Relaxed crystal structures

MnAuSn (F-43m), relaxed in r2SCAN:
{"group": "F-43m", "cell": {"a": 6.344}, "sites": [["Mn", "4a", 0, 0, 0], ["Au", "4c", 0.25, 0.25, 0.25], ["Sn", "4b", 0.5, 0.5, 0.5]]}

Mn3AuN (Pm-3m), relaxed in r2SCAN:
{"group": "Pm-3m", "cell": {"a": 4.017}, "sites": [["Au", "1a", 0, 0, 0], ["N", "1b", 0.5, 0.5, 0.5], ["Mn", "3c", 0, 0.5, 0.5]]}

Mn4CuAu (P4/mmm), relaxed in r2SCAN:
{"group": "P4/mmm", "cell": {"a": 3.228, "c": 8.359}, "sites": [["Au", "1a", 0, 0, 0], ["Cu", "1d", 0.5, 0.5, 0.5], ["Mn", "2h", 0.5, 0.5, 0.1789], ["Mn", "2g", 0, 0, 0.3425]]}

Mn4PdAu (P4/mmm), relaxed in r2SCAN:
{"group": "P4/mmm", "cell": {"a": 3.272, "c": 8.531}, "sites": [["Au", "1a", 0, 0, 0], ["Pd", "1d", 0.5, 0.5, 0.5], ["Mn", "2h", 0.5, 0.5, 0.1728], ["Mn", "2g", 0, 0, 0.336]]}

Mn4AuZn (P4/mmm), relaxed in r2SCAN:
{"group": "P4/mmm", "cell": {"a": 3.29, "c": 8.304}, "sites": [["Au", "1a", 0, 0, 0], ["Zn", "1d", 0.5, 0.5, 0.5], ["Mn", "2h", 0.5, 0.5, 0.1713], ["Mn", "2g", 0, 0, 0.3369]]}

Mn4AgAu (P4/mmm), relaxed in r2SCAN:
{"group": "P4/mmm", "cell": {"a": 3.309, "c": 8.581}, "sites": [["Au", "1a", 0, 0, 0], ["Ag", "1d", 0.5, 0.5, 0.5], ["Mn", "2h", 0.5, 0.5, 0.1682], ["Mn", "2g", 0, 0, 0.3275]]}

Mn3Ir2Au (P4/mmm), relaxed in r2SCAN:
{"group": "P4/mmm", "cell": {"a": 2.812, "c": 10.999}, "sites": [["Au", "1a", 0, 0, 0], ["Mn", "1d", 0.5, 0.5, 0.5], ["Mn", "2h", 0.5, 0.5, 0.1826], ["Ir", "2g", 0, 0, 0.3384]]}

Mn4PtAu (P4/mmm), relaxed in r2SCAN:
{"group": "P4/mmm", "cell": {"a": 3.29, "c": 8.443}, "sites": [["Au", "1a", 0, 0, 0], ["Pt", "1d", 0.5, 0.5, 0.5], ["Mn", "2h", 0.5, 0.5, 0.1727], ["Mn", "2g", 0, 0, 0.3378]]}

Mn6PtAu2 (I4/mmm), relaxed in r2SCAN:
{"group": "I4/mmm", "cell": {"a": 3.297, "c": 25.398}, "sites": [["Pt", "2a", 0, 0, 0], ["Au", "4e", 0, 0, 0.3341], ["Mn", "4e", 0, 0, 0.1086], ["Mn", "4e", 0, 0, 0.2227], ["Mn", "4e", 0, 0, 0.4462]]}

Mn6PtAu2 (Immm), relaxed in r2SCAN:
{"group": "Immm", "cell": {"a": 3.245, "b": 10.067, "c": 8.456}, "sites": [["Pt", "2a", 0, 0, 0], ["Au", "4g", 0, 0.3332, 0], ["Mn", "4i", 0, 0, 0.3294], ["Mn", "8l", 0, 0.3368, 0.3339]]}

Mn6PtAu2 (Fmmm), relaxed in r2SCAN:
{"group": "Fmmm", "cell": {"a": 4.671, "b": 14.009, "c": 8.451}, "sites": [["Pt", "4a", 0, 0, 0], ["Au", "8h", 0, 0.3327, 0], ["Mn", "8i", 0, 0, 0.3327], ["Mn", "16m", 0, 0.3357, 0.3325]]}
